Relaxed structures: P4/mmm TiAl(110) on F-43m GaAs(110)

4 cells of TiAl(110) on 3 of GaAs(110), with [1-10] along [1-10]; the film is strained by +4.3% and +0.7% in the plane and −2.2% along its normal. The learned potential PET-MAD placed the film on the substrate, for up to three pairs of terminations. DFT then relaxed up to 6 Å on each side of the interface, with the rest of the substrate held and the rest of the film rigid, and the same atoms of each slab alone.

The interface (24 Al, 36 As, 36 Ga and 24 Ti atoms), relaxed in r2SCAN+rVV10:
120
Lattice="3.9949 0 0 0 16.9491 0 0 0 48" pbc="T T F"
As 3.987 1.229 6.994
As 3.987 6.878 6.994
As 3.987 12.528 6.994
Ga 1.99 2.421 7.663
Ga 1.99 8.071 7.663
Ga 1.99 13.72 7.663
Ga 3.994 0.015 9.147
Ga 3.994 5.665 9.147
Ga 3.994 11.314 9.147
As 1.995 4.246 9.247
As 1.995 9.896 9.247
As 1.995 15.546 9.247
As 3.994 1.387 11.213
Ga 1.997 2.811 11.245
As 3.994 7.037 11.213
Ga 1.997 8.46 11.245
As 3.994 12.687 11.213
Ga 1.997 14.11 11.245
Ga 0 0 13.227
As 1.998 4.237 13.227
Ga 0 5.65 13.227
As 1.998 9.887 13.227
Ga 0 11.299 13.227
As 1.998 15.537 13.227
As 0 1.412 15.224
Ga 1.998 2.825 15.224
As 0 7.062 15.224
Ga 1.998 8.475 15.224
As 0 12.712 15.224
Ga 1.998 14.124 15.224
Ga 0 0 17.221
As 1.998 4.237 17.221
Ga 0 5.65 17.221
As 1.998 9.887 17.221
Ga 0 11.299 17.221
As 1.998 15.537 17.221
As 0 1.412 19.219
Ga 1.998 2.825 19.219
As 0 7.062 19.219
Ga 1.998 8.475 19.219
As 0 12.712 19.219
Ga 1.998 14.124 19.219
Ga 0 0 21.216
As 1.998 4.237 21.216
Ga 0 5.65 21.216
As 1.998 9.887 21.216
Ga 0 11.299 21.216
As 1.998 15.537 21.216
As 0 1.412 23.214
Ga 1.998 2.825 23.214
As 0 7.062 23.214
Ga 1.998 8.475 23.214
As 0 12.712 23.214
Ga 1.998 14.124 23.214
As 1.996 4.239 25.203
Ga 3.994 5.616 25.178
As 1.998 9.906 25.201
As 1.997 15.524 25.226
Ga 3.994 16.899 25.153
Ga 0 11.35 25.264
As 3.99 1.407 27.08
Ga 1.998 8.329 27.073
Ga 1.993 2.806 27.178
As 0.001 6.92 27.212
As 0.003 12.83 27.287
Ga 2 14.261 27.333
As 2.008 9.79 28.961
Ga 0.01 11.233 29.141
Ga 3.987 0.748 29.403
Ga 3.984 5.92 29.475
As 1.988 3.343 29.624
As 1.989 15.558 29.567
Ti 1.988 1.023 31.173
Al 3.985 3.242 31.34
Ti 1.988 5.413 31.288
Ti 1.986 13.764 31.443
Al 3.984 15.775 31.421
Al 3.984 7.516 31.516
Ti 1.985 9.593 31.452
Al 3.985 11.721 31.625
Ti 3.984 1.081 33.259
Al 1.987 3.18 33.263
Ti 3.984 5.283 33.343
Al 1.986 7.411 33.329
Al 1.987 15.935 33.312
Ti 3.983 9.54 33.425
Al 1.986 11.683 33.388
Ti 3.984 13.836 33.407
Al 3.984 3.18 35.234
Ti 1.986 1.091 35.276
Ti 1.986 5.298 35.295
Al 3.984 7.413 35.274
Ti 1.986 9.552 35.309
Al 3.984 11.682 35.293
Ti 1.986 13.801 35.31
Al 3.984 15.939 35.26
Ti 3.984 1.079 37.205
Al 1.986 3.197 37.21
Ti 3.984 5.316 37.205
Al 1.986 7.434 37.21
Ti 3.984 9.553 37.205
Al 1.986 11.671 37.21
Ti 3.984 13.791 37.205
Al 1.986 15.909 37.21
Ti 1.989 1.077 39.123
Ti 1.989 5.315 39.123
Ti 1.989 9.552 39.123
Ti 1.989 13.789 39.123
Al 3.984 3.197 39.161
Al 3.984 7.434 39.161
Al 3.984 11.671 39.161
Al 3.984 15.909 39.161
Ti 3.983 1.08 41.03
Ti 3.983 5.317 41.03
Ti 3.983 9.554 41.03
Ti 3.983 13.791 41.03
Al 1.986 3.195 41.055
Al 1.986 7.433 41.055
Al 1.986 11.67 41.055
Al 1.986 15.907 41.055

The strained slab of P4/mmm TiAl(110) alone (24 Al and 24 Ti atoms), relaxed in r2SCAN+rVV10:
48
Lattice="3.9949 0 0 0 16.9491 0 0 0 23.04" pbc="T T F"
Ti 1.985 1.085 6.725
Al 3.983 3.203 6.698
Ti 1.984 5.322 6.726
Al 3.983 7.441 6.698
Ti 1.984 9.56 6.726
Al 3.983 11.678 6.698
Ti 1.984 13.797 6.726
Al 3.983 15.915 6.697
Ti 3.984 1.085 8.634
Al 1.986 3.203 8.575
Ti 3.984 5.322 8.634
Al 1.986 7.441 8.575
Ti 3.984 9.559 8.635
Al 1.986 11.678 8.575
Ti 3.984 13.797 8.634
Al 1.986 15.915 8.575
Al 3.984 3.204 10.546
Al 3.984 7.441 10.546
Al 3.984 11.678 10.546
Al 3.984 15.915 10.546
Ti 1.987 1.085 10.554
Ti 1.987 5.322 10.555
Ti 1.987 9.559 10.554
Ti 1.987 13.797 10.554
Ti 3.985 1.085 12.473
Al 1.987 3.203 12.478
Ti 3.985 5.323 12.473
Al 1.987 7.441 12.478
Ti 3.985 9.56 12.473
Al 1.987 11.678 12.478
Ti 3.985 13.797 12.473
Al 1.987 15.915 12.478
Ti 1.989 1.084 14.391
Al 3.985 3.203 14.428
Ti 1.989 5.321 14.391
Al 3.985 7.441 14.428
Ti 1.989 9.558 14.391
Al 3.985 11.678 14.428
Ti 1.989 13.796 14.391
Al 3.985 15.915 14.428
Ti 3.983 1.086 16.297
Al 1.986 3.202 16.323
Ti 3.983 5.323 16.297
Al 1.986 7.439 16.323
Ti 3.983 9.56 16.297
Al 1.986 11.676 16.323
Ti 3.983 13.798 16.297
Al 1.986 15.914 16.323
